Relaxed structures from a DFT study of Rh(acac)3 adsorbed on Rh(111) precovered with 3.8 CO per nm²

They can include metastable forms and reference structures, such as a clean host or a free molecule. Learned potentials proposed many of the starting structures, and made any amorphous part.

A slab (C21H21O12Rh101), relaxed in rev-vdW-DF2 with the first 50 atoms held:
155
Lattice="13.4753 0 0 -6.7377 11.67 0 0 0 30" pbc="T T F"
Rh 0 1.556 6
Rh 2.695 1.556 6
Rh 5.39 1.556 6
Rh 8.085 1.556 6
Rh 10.78 1.556 6
Rh -1.347 3.89 6
Rh 1.348 3.89 6
Rh 4.043 3.89 6
Rh 6.738 3.89 6
Rh 9.433 3.89 6
Rh -2.695 6.224 6
Rh 0 6.224 6
Rh 2.695 6.224 6
Rh 5.39 6.224 6
Rh 8.085 6.224 6
Rh -4.043 8.558 6
Rh -1.347 8.558 6
Rh 1.348 8.558 6
Rh 4.043 8.558 6
Rh 6.738 8.558 6
Rh -5.39 10.892 6
Rh -2.695 10.892 6
Rh 0 10.892 6
Rh 2.695 10.892 6
Rh 5.39 10.892 6
Rh 1.348 0.778 8.2
Rh 4.043 0.778 8.2
Rh 6.738 0.778 8.2
Rh 9.433 0.778 8.2
Rh 12.128 0.778 8.2
Rh 0 3.112 8.2
Rh 2.695 3.112 8.2
Rh 5.39 3.112 8.2
Rh 8.085 3.112 8.2
Rh 10.78 3.112 8.2
Rh -1.347 5.446 8.2
Rh 1.348 5.446 8.2
Rh 4.043 5.446 8.2
Rh 6.738 5.446 8.2
Rh 9.433 5.446 8.2
Rh -2.695 7.78 8.2
Rh 0 7.78 8.2
Rh 2.695 7.78 8.2
Rh 5.39 7.78 8.2
Rh 8.085 7.78 8.2
Rh -4.043 10.114 8.2
Rh -1.347 10.114 8.2
Rh 1.348 10.114 8.2
Rh 4.043 10.114 8.2
Rh 6.738 10.114 8.2
Rh 1.342 7.005 10.347
Rh 5.38 0.009 10.368
Rh 8.082 0.001 10.364
Rh 13.47 0.003 10.39
Rh -1.341 2.329 10.368
Rh 1.351 2.331 10.373
Rh 4.043 2.334 10.368
Rh 6.73 2.335 10.376
Rh 9.44 2.327 10.353
Rh 0.001 4.663 10.352
Rh 2.708 4.658 10.368
Rh 5.39 4.658 10.36
Rh 8.075 4.662 10.378
Rh 10.777 4.661 10.357
Rh -1.361 7.005 10.362
Rh 4.039 7.018 10.365
Rh 6.725 6.994 10.387
Rh 9.406 6.997 10.396
Rh -2.706 9.338 10.37
Rh -0.007 9.341 10.352
Rh 2.687 9.342 10.351
Rh 5.377 9.341 10.373
Rh 8.073 9.342 10.372
Rh -4.047 11.668 10.369
Rh 4.056 11.665 10.361
Rh 1.365 3.948 12.525
Rh 9.445 3.886 12.511
Rh 2.649 6.242 12.503
Rh 5.334 6.271 12.5
Rh 6.74 8.55 12.518
Rh 1.328 8.55 12.493
Rh -5.419 10.895 12.519
Rh 10.795 1.541 12.573
Rh 2.672 1.599 12.641
Rh 5.35 1.566 12.572
Rh 8.087 1.585 12.569
Rh -1.348 3.901 12.589
Rh -2.719 6.207 12.593
Rh 0.004 6.205 12.6
Rh 8.076 6.237 12.604
Rh -4.052 8.581 12.6
Rh -1.328 8.567 12.608
Rh 3.944 8.572 12.633
Rh -0.006 10.868 12.602
Rh 2.696 10.902 12.584
Rh 0.005 1.561 12.724
Rh 6.771 3.88 12.674
Rh 4.07 3.959 12.665
Rh 5.401 10.805 12.691
Rh -2.702 10.901 12.752
C 8.069 0.048 13.928
C 12.025 2.375 14.004
C -1.344 6.967 13.959
C 4.582 0.596 14.149
C 1.403 1.612 14.176
C -3.502 9.689 14.171
O 4.819 6.005 14.487
O 6.416 8.709 14.512
C 4.725 4.61 14.619
C 5.505 9.769 14.621
C 6.027 3.925 14.71
C 7.343 4.518 14.719
O 7.598 5.872 14.702
C 4.086 9.317 14.677
H 3.399 10.184 14.723
H 9.451 3.982 14.841
O 8.084 0.056 15.127
H 5.976 2.915 15.129
O 11.886 2.457 15.185
H 2.651 4.586 15.243
O -1.361 6.979 15.152
O 4.627 0.721 15.323
C 8.485 3.759 15.347
O -3.578 9.634 15.344
O 1.46 1.64 15.354
H 8.323 2.674 15.355
H 7.005 11.063 15.5
C 3.627 4.193 15.572
H 1.605 9.082 15.609
H 3.559 3.102 15.653
Rh 6.162 7.003 15.671
H 1.844 7.316 15.738
C 3.665 8.413 15.742
C 5.96 10.771 15.661
H 5.327 11.667 15.672
C 2.209 8.298 16.083
H 8.617 4.124 16.383
O 4.467 7.766 16.483
H 3.854 4.613 16.567
H 5.899 10.281 16.651
O 7.522 7.989 16.756
O 5.999 5.5 16.987
H 2.081 8.327 17.175
H -3.321 8.101 17.621
C 8.129 7.473 17.756
C 6.787 5.373 18
H 6.566 3.246 18.157
H -4.422 9.359 18.189
C -4.193 8.289 18.269
C 7.814 6.243 18.369
C 6.513 4.132 18.808
H 5.49 4.175 19.209
H 8.411 5.96 19.234
H -3.935 8.025 19.301
H 7.221 4.018 19.636

A slab (C21H21O12Rh101), relaxed in rev-vdW-DF2 with the first 50 atoms held:
155
Lattice="13.4753 0 0 -6.7377 11.67 0 0 0 30" pbc="T T F"
Rh 0 1.556 6
Rh 2.695 1.556 6
Rh 5.39 1.556 6
Rh 8.085 1.556 6
Rh 10.78 1.556 6
Rh -1.347 3.89 6
Rh 1.348 3.89 6
Rh 4.043 3.89 6
Rh 6.738 3.89 6
Rh 9.433 3.89 6
Rh -2.695 6.224 6
Rh 0 6.224 6
Rh 2.695 6.224 6
Rh 5.39 6.224 6
Rh 8.085 6.224 6
Rh -4.043 8.558 6
Rh -1.347 8.558 6
Rh 1.348 8.558 6
Rh 4.043 8.558 6
Rh 6.738 8.558 6
Rh -5.39 10.892 6
Rh -2.695 10.892 6
Rh 0 10.892 6
Rh 2.695 10.892 6
Rh 5.39 10.892 6
Rh 1.348 0.778 8.2
Rh 4.043 0.778 8.2
Rh 6.738 0.778 8.2
Rh 9.433 0.778 8.2
Rh 12.128 0.778 8.2
Rh 0 3.112 8.2
Rh 2.695 3.112 8.2
Rh 5.39 3.112 8.2
Rh 8.085 3.112 8.2
Rh 10.78 3.112 8.2
Rh -1.347 5.446 8.2
Rh 1.348 5.446 8.2
Rh 4.043 5.446 8.2
Rh 6.738 5.446 8.2
Rh 9.433 5.446 8.2
Rh -2.695 7.78 8.2
Rh 0 7.78 8.2
Rh 2.695 7.78 8.2
Rh 5.39 7.78 8.2
Rh 8.085 7.78 8.2
Rh -4.043 10.114 8.2
Rh -1.347 10.114 8.2
Rh 1.348 10.114 8.2
Rh 4.043 10.114 8.2
Rh 6.738 10.114 8.2
Rh 0 0.006 10.356
Rh 2.692 0.005 10.356
Rh 5.388 0.001 10.363
Rh 8.085 0.007 10.359
Rh 10.782 0.002 10.366
Rh -1.348 2.335 10.353
Rh 1.344 2.336 10.366
Rh 4.036 2.335 10.354
Rh 6.741 2.332 10.354
Rh 9.434 2.332 10.353
Rh -2.694 4.668 10.365
Rh 0 4.669 10.354
Rh 2.688 4.664 10.355
Rh 5.39 4.669 10.355
Rh 8.084 4.671 10.355
Rh -1.345 7.001 10.357
Rh 1.345 7 10.364
Rh 4.042 7.011 10.357
Rh 6.739 7.002 10.367
Rh 9.431 7.001 10.358
Rh -5.39 9.335 10.356
Rh -2.692 9.334 10.355
Rh -0.008 9.332 10.357
Rh 2.699 9.335 10.358
Rh 5.382 9.332 10.357
Rh 8.085 1.584 12.516
Rh 4.066 3.91 12.527
Rh 6.734 3.864 12.524
Rh -1.372 8.542 12.521
Rh -4.019 8.571 12.526
Rh 4.041 8.56 12.504
Rh -5.394 10.858 12.527
Rh -0.012 1.552 12.585
Rh 2.701 1.552 12.59
Rh 5.383 1.589 12.592
Rh 10.779 1.558 12.589
Rh -1.346 3.889 12.592
Rh 1.343 3.897 12.592
Rh 9.397 3.877 12.592
Rh -2.703 6.25 12.606
Rh -0.002 6.225 12.594
Rh 2.722 6.207 12.594
Rh 5.367 6.212 12.599
Rh 8.084 6.223 12.597
Rh 1.344 8.601 12.588
Rh 6.737 8.582 12.602
Rh -2.723 10.883 12.597
Rh 0.012 10.886 12.6
Rh 2.668 10.881 12.603
Rh 5.419 10.877 12.601
C 5.356 0.032 13.945
C 1.353 7.008 13.935
C 10.798 0.011 13.958
C 1.34 2.321 13.954
C 10.761 4.651 13.955
C 6.733 7 13.962
O 5.356 0.044 15.138
O 10.81 0.019 15.146
O 1.335 2.305 15.144
O 10.759 4.607 15.143
O 1.37 7.047 15.123
O 6.73 6.995 15.152
H -2.575 7.463 15.373
H 3.552 5.429 15.479
H 1.824 10.032 15.607
H 2.915 3.902 16.124
H -1.016 9.587 16.192
C 3.562 4.758 16.357
H 4.594 4.426 16.524
C -2.658 7.552 16.471
H 0.819 11.149 16.547
C 1.492 10.285 16.63
H -3.248 8.459 16.676
C -0.542 8.834 16.821
H -3.177 6.666 16.851
C -1.287 7.672 17.079
C 0.784 9.094 17.209
H 2.378 10.538 17.221
C 3.011 5.506 17.539
O 1.732 5.589 17.57
O -0.903 6.667 17.78
O 1.494 8.374 17.998
H 4.958 5.891 18.31
C 3.895 6.033 18.497
Rh 0.766 6.744 18.878
C 3.536 6.629 19.714
O 0.139 5.058 19.762
H -1.761 3.175 20.053
O 2.342 6.867 20.117
O -0.243 7.952 20.108
H 5.605 6.733 20.358
C -0.866 5.044 20.552
C 4.605 7.029 20.696
H 4.576 8.12 20.832
H -2.398 9.278 20.837
C -1.327 3.664 20.939
C -1.188 7.516 20.862
C -1.534 6.173 21.065
H -0.464 3.06 21.25
C -1.945 8.603 21.578
H -2.074 3.685 21.74
H -2.368 5.98 21.737
H 4.397 6.573 21.674
H -2.727 8.201 22.23
H -1.244 9.204 22.175
